Relaxed structures from a DFT study of the reaction AlMe3 → AlMe2* + Me* (dissociative adsorption) on bare TiN(100)

They can include metastable forms and reference structures, such as a clean host or a free molecule. Learned potentials proposed many of the starting structures, and made any amorphous part.

A slab (AlC3H9N52Ti52), relaxed in r2SCAN+rVV10 with the first 52 atoms held:
117
Lattice="10.77 0 0 0 10.77 0 0 0 22.5" pbc="T T F"
N 0 0 6
Ti 2.071 0.414 6
N 4.142 0.828 6
Ti 6.213 1.243 6
N 8.285 1.657 6
Ti 10.356 2.071 6
N 1.657 2.485 6
Ti 3.728 2.9 6
N 5.799 3.314 6
Ti 7.87 3.728 6
N 9.941 4.142 6
Ti 1.243 4.557 6
N 3.314 4.971 6
Ti 5.385 5.385 6
N 7.456 5.799 6
Ti 9.527 6.213 6
N 0.828 6.628 6
Ti 2.9 7.042 6
N 4.971 7.456 6
Ti 7.042 7.87 6
N 9.113 8.285 6
Ti 0.414 8.699 6
N 2.485 9.113 6
Ti 4.557 9.527 6
N 6.628 9.941 6
Ti 8.699 10.356 6
Ti 0 0 8.112
N 2.071 0.414 8.112
Ti 4.142 0.828 8.112
N 6.213 1.243 8.112
Ti 8.285 1.657 8.112
N 10.356 2.071 8.112
Ti 1.657 2.485 8.112
N 3.728 2.9 8.112
Ti 5.799 3.314 8.112
N 7.87 3.728 8.112
Ti 9.941 4.142 8.112
N 1.243 4.557 8.112
Ti 3.314 4.971 8.112
N 5.385 5.385 8.112
Ti 7.456 5.799 8.112
N 9.527 6.213 8.112
Ti 0.828 6.628 8.112
N 2.9 7.042 8.112
Ti 4.971 7.456 8.112
N 7.042 7.87 8.112
Ti 9.113 8.285 8.112
N 0.414 8.699 8.112
Ti 2.485 9.113 8.112
N 4.557 9.527 8.112
Ti 6.628 9.941 8.112
N 8.699 10.356 8.112
N 10.768 0.002 10.239
Ti 2.069 0.413 10.218
N 4.142 0.829 10.236
Ti 6.216 1.252 10.22
N 8.283 1.663 10.243
Ti 10.346 2.087 10.236
N 1.657 2.486 10.238
Ti 3.733 2.901 10.226
N 5.803 3.317 10.243
N 9.941 4.141 10.248
Ti 1.223 4.554 10.23
N 3.315 4.97 10.24
Ti 5.409 5.384 10.234
N 7.459 5.799 10.248
N 0.824 6.625 10.24
Ti 2.901 7.042 10.218
N 4.971 7.455 10.237
Ti 7.046 7.852 10.231
N 9.114 8.282 10.241
Ti 0.416 8.693 10.216
N 2.485 9.113 10.235
Ti 4.555 9.529 10.218
N 6.628 9.939 10.237
Ti 8.698 10.363 10.226
Ti 7.881 3.745 10.296
Ti 9.513 6.19 10.252
Ti 0.01 0.001 12.232
Ti 4.141 0.814 12.23
Ti 8.281 1.592 12.244
Ti 1.679 2.471 12.232
Ti 5.738 3.294 12.243
Ti 3.306 4.977 12.23
Ti 0.832 6.645 12.232
Ti 4.949 7.462 12.23
Ti 9.126 8.303 12.234
Ti 2.483 9.115 12.231
Ti 6.618 9.93 12.228
Ti 10.015 4.143 12.312
Ti 7.436 5.868 12.313
N 2.073 0.41 12.385
N 6.206 1.232 12.358
N 10.367 2.055 12.368
N 3.727 2.893 12.398
N 1.264 4.56 12.375
N 5.366 5.387 12.367
N 9.538 6.232 12.385
N 2.898 7.046 12.386
N 7.033 7.89 12.375
N 0.418 8.702 12.386
N 4.551 9.526 12.386
N 8.699 10.354 12.398
N 7.867 3.722 12.471
Al 8.028 3.96 14.387
H 0.1 4.317 14.431
H 7.259 6.721 14.432
C 9.972 3.91 14.913
C 7.229 5.734 14.912
H 7.433 1.485 15.073
H 5.975 2.454 15.077
H 10.225 2.889 15.21
H 6.188 5.573 15.206
C 7.051 2.491 15.289
H 9.9 4.51 15.83
H 7.807 5.899 15.832
H 7.146 2.629 16.374

A slab (AlC3H9N52Ti52), relaxed in r2SCAN+rVV10 with the first 52 atoms held:
117
Lattice="10.77 0 0 0 10.77 0 0 0 22.5" pbc="T T F"
N 0 0 6
Ti 2.071 0.414 6
N 4.142 0.828 6
Ti 6.213 1.243 6
N 8.285 1.657 6
Ti 10.356 2.071 6
N 1.657 2.485 6
Ti 3.728 2.9 6
N 5.799 3.314 6
Ti 7.87 3.728 6
N 9.941 4.142 6
Ti 1.243 4.557 6
N 3.314 4.971 6
Ti 5.385 5.385 6
N 7.456 5.799 6
Ti 9.527 6.213 6
N 0.828 6.628 6
Ti 2.9 7.042 6
N 4.971 7.456 6
Ti 7.042 7.87 6
N 9.113 8.285 6
Ti 0.414 8.699 6
N 2.485 9.113 6
Ti 4.557 9.527 6
N 6.628 9.941 6
Ti 8.699 10.356 6
Ti 0 0 8.112
N 2.071 0.414 8.112
Ti 4.142 0.828 8.112
N 6.213 1.243 8.112
Ti 8.285 1.657 8.112
N 10.356 2.071 8.112
Ti 1.657 2.485 8.112
N 3.728 2.9 8.112
Ti 5.799 3.314 8.112
N 7.87 3.728 8.112
Ti 9.941 4.142 8.112
N 1.243 4.557 8.112
Ti 3.314 4.971 8.112
N 5.385 5.385 8.112
Ti 7.456 5.799 8.112
N 9.527 6.213 8.112
Ti 0.828 6.628 8.112
N 2.9 7.042 8.112
Ti 4.971 7.456 8.112
N 7.042 7.87 8.112
Ti 9.113 8.285 8.112
N 0.414 8.699 8.112
Ti 2.485 9.113 8.112
N 4.557 9.527 8.112
Ti 6.628 9.941 8.112
N 8.699 10.356 8.112
N 10.767 0.005 10.24
Ti 2.063 0.424 10.225
N 4.145 0.829 10.239
Ti 6.228 1.247 10.235
N 8.288 1.66 10.248
N 1.653 2.484 10.248
Ti 3.715 2.896 10.235
N 5.801 3.314 10.243
Ti 7.892 3.717 10.243
N 9.943 4.144 10.245
Ti 1.229 4.54 10.241
N 3.311 4.968 10.241
Ti 5.387 5.384 10.217
N 7.456 5.797 10.236
Ti 9.53 6.195 10.227
N 0.83 6.626 10.237
Ti 2.903 7.037 10.218
N 4.971 7.455 10.235
Ti 7.04 7.873 10.217
N 9.113 8.284 10.238
Ti 0.414 8.703 10.223
N 2.485 9.114 10.236
Ti 4.556 9.526 10.219
N 6.628 9.943 10.237
Ti 8.698 10.375 10.227
Ti 10.351 2.088 10.295
Ti 4.16 0.818 12.233
Ti 5.784 3.323 12.236
Ti 3.315 4.981 12.234
Ti 7.436 5.806 12.227
Ti 0.84 6.649 12.23
Ti 4.969 7.455 12.231
Ti 9.106 8.272 12.227
Ti 2.499 9.113 12.228
Ti 6.626 9.923 12.231
Ti 0.01 10.704 12.231
Ti 8.224 1.636 12.289
Ti 1.723 2.478 12.278
Ti 9.929 4.225 12.305
N 2.079 0.4 12.362
N 6.206 1.234 12.396
N 3.737 2.9 12.4
N 7.852 3.736 12.372
N 1.257 4.57 12.365
N 5.383 5.389 12.385
N 9.522 6.235 12.37
N 2.904 7.043 12.386
N 7.037 7.869 12.385
N 0.418 8.698 12.394
N 4.558 9.521 12.386
N 8.699 10.34 12.362
N 10.358 2.074 12.464
Al 10.277 2.356 14.375
H 7.718 1.353 14.568
H 2.201 2.356 14.644
H 9.105 4.918 14.643
C 9.98 4.304 14.866
H 0.09 4.95 14.901
C 8.707 1.319 15.055
C 1.305 1.919 15.119
H 8.926 0.257 15.196
H 1.513 0.849 15.211
H 9.809 3.985 15.907
H 8.504 1.745 16.047
H 1.322 2.346 16.131

A slab (AlC3H9N52Ti52), relaxed in r2SCAN+rVV10 with the first 52 atoms held:
117
Lattice="10.77 0 0 0 10.77 0 0 0 22.5" pbc="T T F"
N 0 0 6
Ti 2.071 0.414 6
N 4.142 0.828 6
Ti 6.213 1.243 6
N 8.285 1.657 6
Ti 10.356 2.071 6
N 1.657 2.485 6
Ti 3.728 2.9 6
N 5.799 3.314 6
Ti 7.87 3.728 6
N 9.941 4.142 6
Ti 1.243 4.557 6
N 3.314 4.971 6
Ti 5.385 5.385 6
N 7.456 5.799 6
Ti 9.527 6.213 6
N 0.828 6.628 6
Ti 2.9 7.042 6
N 4.971 7.456 6
Ti 7.042 7.87 6
N 9.113 8.285 6
Ti 0.414 8.699 6
N 2.485 9.113 6
Ti 4.557 9.527 6
N 6.628 9.941 6
Ti 8.699 10.356 6
Ti 0 0 8.112
N 2.071 0.414 8.112
Ti 4.142 0.828 8.112
N 6.213 1.243 8.112
Ti 8.285 1.657 8.112
N 10.356 2.071 8.112
Ti 1.657 2.485 8.112
N 3.728 2.9 8.112
Ti 5.799 3.314 8.112
N 7.87 3.728 8.112
Ti 9.941 4.142 8.112
N 1.243 4.557 8.112
Ti 3.314 4.971 8.112
N 5.385 5.385 8.112
Ti 7.456 5.799 8.112
N 9.527 6.213 8.112
Ti 0.828 6.628 8.112
N 2.9 7.042 8.112
Ti 4.971 7.456 8.112
N 7.042 7.87 8.112
Ti 9.113 8.285 8.112
N 0.414 8.699 8.112
Ti 2.485 9.113 8.112
N 4.557 9.527 8.112
Ti 6.628 9.941 8.112
N 8.699 10.356 8.112
N 10.769 0.002 10.238
Ti 2.069 0.411 10.218
N 4.143 0.829 10.236
Ti 6.216 1.255 10.22
N 8.283 1.662 10.242
Ti 10.346 2.088 10.233
N 1.657 2.485 10.238
Ti 3.734 2.901 10.229
N 5.803 3.318 10.243
N 9.94 4.141 10.249
Ti 1.223 4.553 10.231
N 3.315 4.971 10.241
Ti 5.408 5.383 10.235
N 7.458 5.799 10.248
N 0.825 6.625 10.24
Ti 2.902 7.041 10.218
N 4.971 7.454 10.237
Ti 7.046 7.851 10.229
N 9.114 8.282 10.24
Ti 0.416 8.694 10.217
N 2.485 9.111 10.235
Ti 4.554 9.528 10.218
N 6.628 9.94 10.237
Ti 8.699 10.362 10.225
Ti 7.88 3.745 10.294
Ti 9.513 6.191 10.252
Ti 0.011 0.001 12.23
Ti 4.142 0.813 12.23
Ti 8.283 1.591 12.239
Ti 1.679 2.472 12.232
Ti 5.739 3.293 12.247
Ti 3.304 4.978 12.231
Ti 0.831 6.644 12.233
Ti 4.95 7.461 12.229
Ti 9.126 8.305 12.232
Ti 2.484 9.114 12.231
Ti 6.619 9.93 12.227
Ti 10.014 4.139 12.31
Ti 7.439 5.871 12.313
N 2.073 0.409 12.385
N 6.208 1.232 12.357
N 10.366 2.054 12.366
N 3.727 2.892 12.398
N 1.262 4.559 12.38
N 5.367 5.388 12.368
N 9.539 6.231 12.383
N 2.898 7.046 12.386
N 7.033 7.891 12.371
N 0.419 8.702 12.385
N 4.552 9.526 12.386
N 8.699 10.354 12.398
N 7.867 3.723 12.47
Al 7.998 3.975 14.386
H 7.328 6.767 14.435
H 0.062 4.282 14.455
C 9.934 3.865 14.93
C 7.252 5.777 14.898
H 5.851 2.575 15.008
H 7.264 1.548 15.126
H 10.182 2.832 15.19
H 6.203 5.651 15.184
C 6.916 2.576 15.28
H 7.83 5.899 15.824
H 9.875 4.433 15.869
H 6.947 2.759 16.361

A slab (AlC3H9N52Ti52), relaxed in r2SCAN+rVV10 with the first 52 atoms held:
117
Lattice="10.77 0 0 0 10.77 0 0 0 22.5" pbc="T T F"
N 0 0 6
Ti 2.071 0.414 6
N 4.142 0.828 6
Ti 6.214 1.243 6
N 8.285 1.657 6
Ti 10.356 2.071 6
N 1.657 2.485 6
Ti 3.728 2.9 6
N 5.799 3.314 6
Ti 7.87 3.728 6
N 9.942 4.142 6
Ti 1.243 4.557 6
N 3.314 4.971 6
Ti 5.385 5.385 6
N 7.456 5.799 6
Ti 9.527 6.214 6
N 0.828 6.628 6
Ti 2.9 7.042 6
N 4.971 7.456 6
Ti 7.042 7.87 6
N 9.113 8.285 6
Ti 0.414 8.699 6
N 2.485 9.113 6
Ti 4.557 9.527 6
N 6.628 9.942 6
Ti 8.699 10.356 6
Ti 0 0 8.112
N 2.071 0.414 8.112
Ti 4.142 0.828 8.112
N 6.214 1.243 8.112
Ti 8.285 1.657 8.112
N 10.356 2.071 8.112
Ti 1.657 2.485 8.112
N 3.728 2.9 8.112
Ti 5.799 3.314 8.112
N 7.87 3.728 8.112
Ti 9.942 4.142 8.112
N 1.243 4.557 8.112
Ti 3.314 4.971 8.112
N 5.385 5.385 8.112
Ti 7.456 5.799 8.112
N 9.527 6.214 8.112
Ti 0.828 6.628 8.112
N 2.9 7.042 8.112
Ti 4.971 7.456 8.112
N 7.042 7.87 8.112
Ti 9.113 8.285 8.112
N 0.414 8.699 8.112
Ti 2.485 9.113 8.112
N 4.557 9.527 8.112
Ti 6.628 9.942 8.112
N 8.699 10.356 8.112
N 0.002 0.001 10.235
Ti 2.071 0.42 10.216
N 4.141 0.831 10.241
Ti 6.209 1.26 10.23
N 8.284 1.659 10.236
Ti 10.354 2.07 10.218
N 1.661 2.488 10.24
N 5.797 3.314 10.248
Ti 7.847 3.73 10.234
N 9.942 4.142 10.24
Ti 1.265 4.56 10.23
N 3.316 4.972 10.248
N 7.452 5.796 10.243
Ti 9.522 6.212 10.226
N 0.828 6.627 10.238
Ti 2.909 7.025 10.235
N 4.972 7.451 10.243
Ti 7.039 7.86 10.219
N 9.113 8.285 10.235
Ti 0.417 8.701 10.218
N 2.488 9.111 10.238
Ti 4.558 9.521 10.226
N 6.628 9.944 10.237
Ti 8.701 10.355 10.218
Ti 3.742 2.922 10.253
Ti 5.375 5.368 10.295
Ti 4.13 0.809 12.234
Ti 8.306 1.653 12.229
Ti 1.654 2.467 12.232
Ti 9.951 4.136 12.229
Ti 7.518 5.818 12.242
Ti 0.806 6.642 12.231
Ti 4.975 7.523 12.242
Ti 9.114 8.298 12.229
Ti 2.476 9.112 12.23
Ti 6.638 9.954 12.227
Ti 0.002 10.767 12.23
Ti 5.817 3.244 12.311
Ti 3.241 4.972 12.312
N 2.067 0.411 12.384
N 6.223 1.223 12.375
N 10.358 2.067 12.386
N 3.717 2.881 12.384
N 7.889 3.726 12.367
N 1.223 4.552 12.375
N 9.528 6.22 12.398
N 2.889 7.058 12.367
N 7.049 7.881 12.357
N 0.413 8.704 12.385
N 4.557 9.529 12.399
N 8.705 10.357 12.385
N 5.388 5.391 12.47
H 5.979 2.387 14.435
H 2.389 4.79 14.439
Al 5.231 5.152 14.386
C 6.022 3.374 14.911
C 3.285 5.209 14.913
H 7.288 6.649 15.076
H 5.834 7.625 15.08
H 7.066 3.528 15.198
H 3.028 6.234 15.195
C 6.212 6.616 15.29
H 5.447 3.22 15.835
H 3.364 4.624 15.839
H 6.12 6.473 16.375

A slab (AlC3H9N52Ti52), relaxed in r2SCAN+rVV10 with the first 52 atoms held:
117
Lattice="10.77 0 0 0 10.77 0 0 0 22.5" pbc="T T F"
N 0 0 6
Ti 2.071 0.414 6
N 4.142 0.828 6
Ti 6.214 1.243 6
N 8.285 1.657 6
Ti 10.356 2.071 6
N 1.657 2.485 6
Ti 3.728 2.9 6
N 5.799 3.314 6
Ti 7.87 3.728 6
N 9.942 4.142 6
Ti 1.243 4.557 6
N 3.314 4.971 6
Ti 5.385 5.385 6
N 7.456 5.799 6
Ti 9.527 6.214 6
N 0.828 6.628 6
Ti 2.9 7.042 6
N 4.971 7.456 6
Ti 7.042 7.87 6
N 9.113 8.285 6
Ti 0.414 8.699 6
N 2.485 9.113 6
Ti 4.557 9.527 6
N 6.628 9.942 6
Ti 8.699 10.356 6
Ti 0 0 8.112
N 2.071 0.414 8.112
Ti 4.142 0.828 8.112
N 6.214 1.243 8.112
Ti 8.285 1.657 8.112
N 10.356 2.071 8.112
Ti 1.657 2.485 8.112
N 3.728 2.9 8.112
Ti 5.799 3.314 8.112
N 7.87 3.728 8.112
Ti 9.942 4.142 8.112
N 1.243 4.557 8.112
Ti 3.314 4.971 8.112
N 5.385 5.385 8.112
Ti 7.456 5.799 8.112
N 9.527 6.214 8.112
Ti 0.828 6.628 8.112
N 2.9 7.042 8.112
Ti 4.971 7.456 8.112
N 7.042 7.87 8.112
Ti 9.113 8.285 8.112
N 0.414 8.699 8.112
Ti 2.485 9.113 8.112
N 4.557 9.527 8.112
Ti 6.628 9.942 8.112
N 8.699 10.356 8.112
N 10.769 0 10.24
Ti 2.063 0.445 10.222
N 4.14 0.827 10.243
Ti 6.212 1.261 10.229
N 8.286 1.661 10.249
Ti 10.376 2.078 10.232
N 1.655 2.486 10.243
Ti 3.698 2.892 10.213
N 9.938 4.14 10.248
Ti 1.253 4.526 10.216
N 3.315 4.97 10.243
Ti 5.398 5.372 10.235
N 7.457 5.795 10.246
Ti 9.519 6.206 10.229
N 0.828 6.621 10.239
Ti 2.899 7.039 10.219
N 4.971 7.453 10.238
Ti 7.044 7.855 10.235
N 9.114 8.289 10.239
Ti 0.417 8.702 10.218
N 2.484 9.119 10.238
Ti 4.552 9.529 10.22
N 6.625 9.942 10.24
Ti 8.694 10.374 10.235
N 5.794 3.313 10.261
Ti 7.852 3.721 10.298
Ti 4.133 0.811 12.24
Ti 10.003 4.149 12.236
Ti 3.29 4.98 12.241
Ti 0.826 6.646 12.226
Ti 4.956 7.452 12.232
Ti 9.122 8.304 12.233
Ti 2.486 9.104 12.229
Ti 6.614 9.929 12.233
Ti 0.015 10.767 12.236
Ti 8.295 1.587 12.278
N 10.356 2.067 12.349
Ti 5.703 3.3 12.309
Ti 7.463 5.872 12.279
N 2.071 0.401 12.363
N 6.2 1.222 12.368
N 3.721 2.897 12.368
N 7.897 3.734 12.4
N 1.238 4.567 12.362
N 5.365 5.396 12.368
N 9.537 6.222 12.372
N 2.895 7.043 12.387
N 7.036 7.879 12.398
N 0.418 8.699 12.385
N 4.548 9.525 12.383
N 8.703 10.346 12.396
Ti 1.656 2.468 12.527
Al 7.508 3.649 14.277
H 8.477 1.109 14.559
H 7.449 6.359 14.582
C 1.631 2.441 14.682
H 1.078 1.577 15.066
C 8.443 2.08 15.079
H 2.65 2.39 15.081
H 1.161 3.345 15.089
C 7.785 5.447 15.099
H 9.478 2.312 15.349
H 8.832 5.619 15.369
H 7.902 1.846 16.004
H 7.2 5.455 16.026
